Relaxed structures: Ama2 Sr2SnS4(100) on Pnma YAlO3(100)

2 cells of Sr2SnS4(100) on 2 of YAlO3(100), with [001] along [010]; the film is strained by +1.1% and +0.1% in the plane and −0.5% along its normal. The learned potential PET-MAD placed the film on the substrate, for up to three pairs of terminations. DFT then relaxed up to 6 Å on each side of the interface, with the rest of the substrate held and the rest of the film rigid, and the same atoms of each slab alone.

The interface (28 Al, 84 O, 32 S, 8 Sn, 16 Sr and 28 Y atoms), relaxed in r2SCAN+rVV10:
196
Lattice="0 7.3587 0 -10.336 0 0 0 0 51.84" pbc="T T F"
O -6.817 0.122 6.686
O -1.649 0.122 6.686
O -6.818 3.56 6.684
O -1.65 3.56 6.684
Y -7.61 5.521 7.339
Y -2.442 5.521 7.339
O -9.906 1.84 7.407
O -4.738 1.84 7.407
O -5.383 5.519 7.611
O -0.215 5.519 7.611
Al -5.29 0.093 7.687
Al -0.122 0.093 7.687
Al -5.291 3.587 7.686
Al -0.123 3.587 7.686
Y -7.716 1.843 7.766
Y -2.548 1.843 7.766
O -8.835 3.975 8.644
O -3.667 3.975 8.644
O -8.834 7.061 8.645
O -3.666 7.061 8.645
O -6.205 0.306 9.243
O -1.037 0.306 9.243
O -6.207 3.371 9.241
O -1.039 3.371 9.241
Y -10.219 5.519 9.954
Y -5.051 5.519 9.954
O -8.184 1.84 10.133
O -3.016 1.84 10.133
Al -7.756 0.017 10.243
Al -2.588 0.017 10.243
Al -7.756 3.662 10.244
Al -2.588 3.662 10.244
O -7.33 5.519 10.327
O -2.162 5.519 10.327
Y -5.219 1.84 10.571
Y -0.051 1.84 10.571
O -9.259 4.005 11.367
O -4.091 4.005 11.367
O -9.258 7.032 11.367
O -4.09 7.032 11.367
O -6.686 0.322 11.826
O -1.518 0.322 11.826
O -6.686 3.357 11.826
O -1.518 3.357 11.826
Y -7.813 5.519 12.647
Y -2.645 5.519 12.647
O -9.907 1.84 12.813
O -4.739 1.84 12.813
Al -5.168 0 12.924
Al 0 0 12.924
Al -5.168 3.679 12.924
Al 0 3.679 12.924
O -5.597 5.519 13.035
O -0.429 5.519 13.035
Y -7.691 1.84 13.2
Y -2.523 1.84 13.2
O -8.818 4.001 14.022
O -3.65 4.001 14.022
O -8.818 7.037 14.022
O -3.65 7.037 14.022
O -6.234 0.322 14.48
O -1.066 0.322 14.48
O -6.234 3.357 14.48
O -1.066 3.357 14.48
Y -10.275 5.519 15.301
Y -5.107 5.519 15.301
O -8.181 1.84 15.467
O -3.013 1.84 15.467
Al -7.752 0 15.578
Al -2.584 0 15.578
Al -7.752 3.679 15.578
Al -2.584 3.679 15.578
O -7.323 5.519 15.689
O -2.155 5.519 15.689
Y -5.229 1.84 15.854
Y -0.061 1.84 15.854
O -9.27 4.001 16.676
O -4.102 4.001 16.676
O -9.27 7.037 16.676
O -4.102 7.037 16.676
O -6.686 0.322 17.134
O -1.518 0.322 17.134
O -6.686 3.357 17.134
O -1.518 3.357 17.134
Y -7.813 5.519 17.956
Y -2.645 5.519 17.956
O -9.907 1.84 18.121
O -4.739 1.84 18.121
Al -5.168 0 18.232
Al 0 0 18.232
Al -5.168 3.679 18.232
Al 0 3.679 18.232
O -5.597 5.519 18.343
O -0.429 5.519 18.343
Y -7.691 1.84 18.508
Y -2.523 1.84 18.508
O -8.801 4.002 19.318
O -3.637 3.997 19.312
O -8.799 7.035 19.313
O -3.638 7.041 19.314
O -6.224 0.298 19.817
O -1.069 0.336 19.808
O -1.068 3.345 19.811
O -6.222 3.379 19.815
Y -5.13 5.521 20.548
Y -10.253 5.515 20.587
O -8.129 1.839 20.78
O -3.024 1.841 20.822
Al -7.741 -0.001 20.927
Al -7.738 3.677 20.932
Al -2.584 3.683 20.887
Al -2.584 7.353 20.895
O -2.128 5.516 20.998
O -7.328 5.52 21.075
Y -5.287 1.836 21.197
Y -0.059 1.842 21.205
O -9.305 3.922 21.888
O -4.118 4.039 21.91
O -4.131 7.005 21.911
O -9.307 7.115 21.873
O -1.536 0.306 22.547
O -6.681 0.319 22.581
O -6.663 3.362 22.564
O -1.54 3.368 22.566
Y -2.513 5.499 23.281
O -4.81 1.836 23.442
Al -5.065 3.768 23.415
Y -7.822 5.513 23.417
Al -10.208 7.283 23.434
Al -5.052 7.291 23.441
Al -10.179 3.733 23.476
O -0.342 5.51 23.538
O -10.114 1.831 23.581
Y -2.679 1.854 23.897
O -5.63 5.532 23.898
Y -7.857 1.784 24.161
O -8.684 3.799 24.476
O -3.629 3.866 24.51
O -8.765 7.176 24.48
O -3.527 7.173 24.475
Sr -4.298 5.631 26.172
S -6.375 0.827 26.432
S -1.444 4.697 26.503
S -8.491 3.63 28.038
S -3.353 0.117 28.241
S -9.993 0.68 28.205
Sn -6.46 2.42 28.269
Sn -1.25 6.269 28.287
Sr -2.03 2.67 28.611
S -4.723 4.041 28.561
Sr -7.656 6.311 28.626
S -6.518 1.117 30.294
S -1.185 4.975 30.337
Sr -9.226 2.477 30.732
Sr -4.101 6.114 30.756
S -1.735 1.204 31.342
S -6.956 4.864 31.337
S -4.83 0.097 33.27
S -8.648 0.645 33.269
Sn -1.8 2.617 33.269
Sr -6.071 2.698 33.272
S -9.998 3.776 33.27
S -3.48 4.325 33.269
Sn -6.968 6.297 33.269
Sr -0.903 6.377 33.272
S -1.754 1.214 35.215
S -6.922 4.893 35.215
Sr -9.267 2.405 35.757
Sr -4.099 6.085 35.757
S -6.448 1.211 36.302
S -1.28 4.891 36.302
S -3.369 0.098 38.244
S -9.889 0.652 38.241
Sn -6.397 2.623 38.244
Sr -2.141 2.702 38.243
S -8.537 3.777 38.244
S -4.721 4.331 38.241
Sn -1.23 6.302 38.244
Sr -7.309 6.382 38.243
S -6.448 1.211 40.184
S -1.28 4.89 40.184
Sr -9.261 2.428 40.739
Sr -4.14 6.146 40.774
S -1.782 1.281 41.213
S -6.879 4.91 41.197
Sr -5.756 2.618 42.793
Sr -1.082 6.434 43.062
S -8.573 0.437 43.203
Sn -1.77 2.649 43.206
S -10.022 3.903 43.176
S -3.403 4.352 43.236
Sn -6.858 6.073 43.327
S -4.822 7.327 43.464
S -6.948 4.337 44.987
S -1.486 1.231 45.113
Sr -9.093 2.335 45.272

The strained slab of Ama2 Sr2SnS4(100) alone (32 S, 8 Sn and 16 Sr atoms), relaxed in r2SCAN+rVV10:
56
Lattice="0 7.3587 0 -10.336 0 0 0 0 33.6" pbc="T T F"
Sr -4.218 5.992 7.261
S -1.5 4.9 7.438
S -6.367 0.622 7.571
S -8.489 3.616 9.084
Sn -6.459 2.356 9.235
S -9.919 0.652 9.306
S -4.741 4.079 9.339
S -3.309 0.197 9.38
Sn -1.222 6.307 9.351
Sr -1.911 2.734 9.475
Sr -7.574 6.268 9.76
S -1.197 4.932 11.34
S -6.445 1.192 11.358
Sr -9.187 2.446 11.778
Sr -4.071 6.063 11.805
S -1.689 1.205 12.369
S -6.888 4.835 12.381
S -4.781 0.081 14.305
S -8.598 0.63 14.305
Sn -1.751 2.602 14.305
Sr -6.022 2.683 14.307
S -9.949 3.761 14.305
S -3.43 4.31 14.305
Sn -6.919 6.281 14.305
Sr -0.854 6.362 14.307
S -1.705 1.198 16.251
S -6.873 4.878 16.251
Sr -9.217 2.39 16.793
Sr -4.049 6.069 16.793
S -6.399 1.196 17.337
S -1.231 4.875 17.337
S -3.32 0.083 19.279
S -9.84 0.637 19.277
Sn -6.348 2.607 19.279
Sr -2.092 2.687 19.279
S -8.488 3.762 19.279
S -4.672 4.316 19.277
Sn -1.18 6.287 19.279
Sr -7.26 6.366 19.279
S -6.399 1.196 21.22
S -1.231 4.875 21.22
Sr -9.212 2.412 21.774
Sr -4.091 6.131 21.81
S -1.732 1.265 22.248
S -6.83 4.895 22.233
Sr -5.706 2.603 23.829
Sr -1.033 6.419 24.098
S -8.524 0.422 24.239
Sn -1.721 2.634 24.242
S -9.973 3.887 24.211
S -3.354 4.337 24.271
Sn -6.809 6.058 24.362
S -4.772 7.312 24.499
S -6.898 4.322 26.023
S -1.437 1.215 26.149
Sr -9.043 2.32 26.308
